Relaxed surfaces of La3Mg3HfTaO12 (Ia-3)

Miller indices refer to the conventional cell with roughly a = 12.9 Å. A slab's termination, or an adsorbate's site, needn't be the most stable one. Unless it was free, the lattice is the bulk crystal's, which may come from another functional.

A (110) slab (8 Hf, 24 La, 24 Mg, 96 O and 8 Ta atoms), relaxed in r2SCAN with the first 84 atoms held:
160
Lattice="11.2132 0 0 -3.7377 10.5719 0 0 0 33.9004" pbc="T T F"
O 1.36 3.768 12.347
O 0.497 6.704 12.398
O 6.53 7.716 12.535
O 6.561 2.847 12.647
Mg 4.672 2.642 13.063
La 6.528 5.268 13.063
Mg -2.804 7.928 13.063
La -0.947 10.554 13.063
O 4.235 4.492 13.479
O 8.836 6.086 13.59
O 9.892 0.061 13.728
O 3.099 10.467 13.778
La 8.423 1.973 14.191
Mg 0.934 3.304 14.207
O 2.823 6.806 14.238
Mg 0.934 7.268 14.208
La 4.685 8.581 14.223
O -0.945 3.867 14.286
O 4.376 1.31 14.474
O -2.417 9.196 14.487
O 1.321 1.437 14.592
O 0.638 9.157 14.655
O 5.475 6.428 15.103
O 7.699 4.165 15.164
Hf 0 0 15.352
Ta 5.607 0 15.352
Ta -1.869 5.286 15.352
Hf 3.738 5.286 15.352
O -0.223 6.407 15.539
O 2 4.144 15.6
O 6.837 1.415 16.048
O 6.155 9.135 16.111
O 9.892 1.376 16.216
O 3.099 9.262 16.229
O 8.421 6.705 16.417
La 2.79 1.991 16.48
Mg 6.541 3.303 16.496
O 4.652 3.766 16.465
Mg 6.541 7.268 16.496
La -0.947 8.599 16.512
O 4.376 0.105 16.925
O -2.417 10.511 16.976
O -1.36 4.486 17.113
O 3.24 6.08 17.224
La 8.423 0.018 17.64
Mg -0.934 2.643 17.64
La 0.947 5.304 17.64
Mg 2.804 7.929 17.64
O 0.914 7.725 18.056
O 0.945 2.856 18.168
O 6.978 3.868 18.305
O 6.115 6.804 18.356
Mg 4.672 0.661 18.784
La 4.685 4.616 18.769
La 8.423 5.938 18.801
O -1.738 8.284 18.816
Mg -2.804 9.911 18.785
O 3.514 2.245 18.864
O 9.213 1.856 19.065
O 3.961 8.652 19.052
O 6.561 0.919 19.17
O 6.53 9.561 19.233
O 2.378 4.568 19.741
O -0.497 5.91 19.68
Ta 1.869 2.643 19.929
Hf 7.475 2.643 19.929
Hf 0 7.929 19.929
Ta 5.607 7.929 19.929
O 1.36 0.718 20.117
O 0.497 9.948 20.178
O 4.683 6.297 20.625
O 8.39 4.367 20.689
O 5.738 3.43 20.794
O 7.252 7.205 20.807
O 0.223 3.041 20.994
O 1.738 7.574 21.043
La 10.266 0.67 21.09
Mg -0.934 4.625 21.074
Mg 2.804 5.946 21.073
La 2.79 9.92 21.058
O 5.098 9.054 21.503
O 7.973 1.418 21.553
O 2.793 2.43 21.691
O -0.914 8.133 21.802
O 3.235 5.872 8.021
O 10.664 0.516 8.234
O 2.476 9.754 8.211
Mg 2.952 7.833 8.536
La 1.239 5.278 8.63
La 8.346 0.009 8.741
Mg 10.396 2.263 8.874
O 8.54 2.446 9.061
O 4.714 8.24 9.095
O 2.402 1.515 9.244
O -0.554 9.193 9.197
Mg 4.519 4.789 9.331
La 4.689 0.499 9.419
La -2.787 9.92 9.535
O 5.649 3.173 9.599
O 0.314 3.42 9.836
O 7.323 7.68 9.751
O -0.91 6.195 9.905
Mg 8.39 6.155 9.855
O 1.713 7.133 9.918
O 2.802 4.256 10.153
O 6.896 0.736 10.565
Hf 7.299 2.773 10.631
Ta 5.643 7.943 10.724
Hf -0.03 7.973 10.732
O 6.044 9.895 10.695
Ta 1.977 2.557 10.769
O 5.087 6.027 10.854
O 7.941 4.752 11.059
O 0.929 0.994 11.466
O 0.912 9.666 11.504
O 3.514 1.883 11.731
O -1.717 8.699 11.697
La -0.909 4.568 11.839
Mg 10.265 0.711 11.932
La 2.811 5.983 11.914
O 3.952 8.319 11.912
Mg 2.799 9.925 11.881
O 9.231 2.362 11.966
La 2.77 0.008 21.998
Mg 4.62 2.766 22.191
La 6.583 5.27 22.17
Mg -2.771 7.865 22.165
O -3.167 9.741 22.616
O 5.024 0.884 22.746
O 2.367 5.263 22.822
O -0.685 5.183 22.969
Mg 8.461 1.967 23.343
O 10.337 1.473 23.444
La 0.852 7.214 23.418
Mg 4.689 8.513 23.416
La 0.856 3.301 23.516
O 2.857 9.273 23.504
O 8.019 6.644 23.615
O 8.046 3.827 23.745
O 5.112 3.897 23.737
O 5.124 6.647 24.04
Ta 5.613 0.132 24.339
O 1.771 1.106 24.327
Hf 3.498 5.378 24.407
Hf -3.669 10.482 24.35
O 7.218 1.204 24.642
Ta 9.375 5.161 24.625
O 5.936 9.328 24.637
O 0.346 9.485 24.56
O 2.369 6.772 25.075
O -0.97 6.8 25.205
O 2.711 3.749 25.251
O -0.735 3.861 25.278
Mg 3.096 1.924 25.419
La 6.511 3.289 25.437
La 6.919 7.359 25.492
Mg -1.05 8.653 25.568
O 4.868 1.325 25.727
O -2.821 9.235 25.766
O 7.839 5.201 25.976
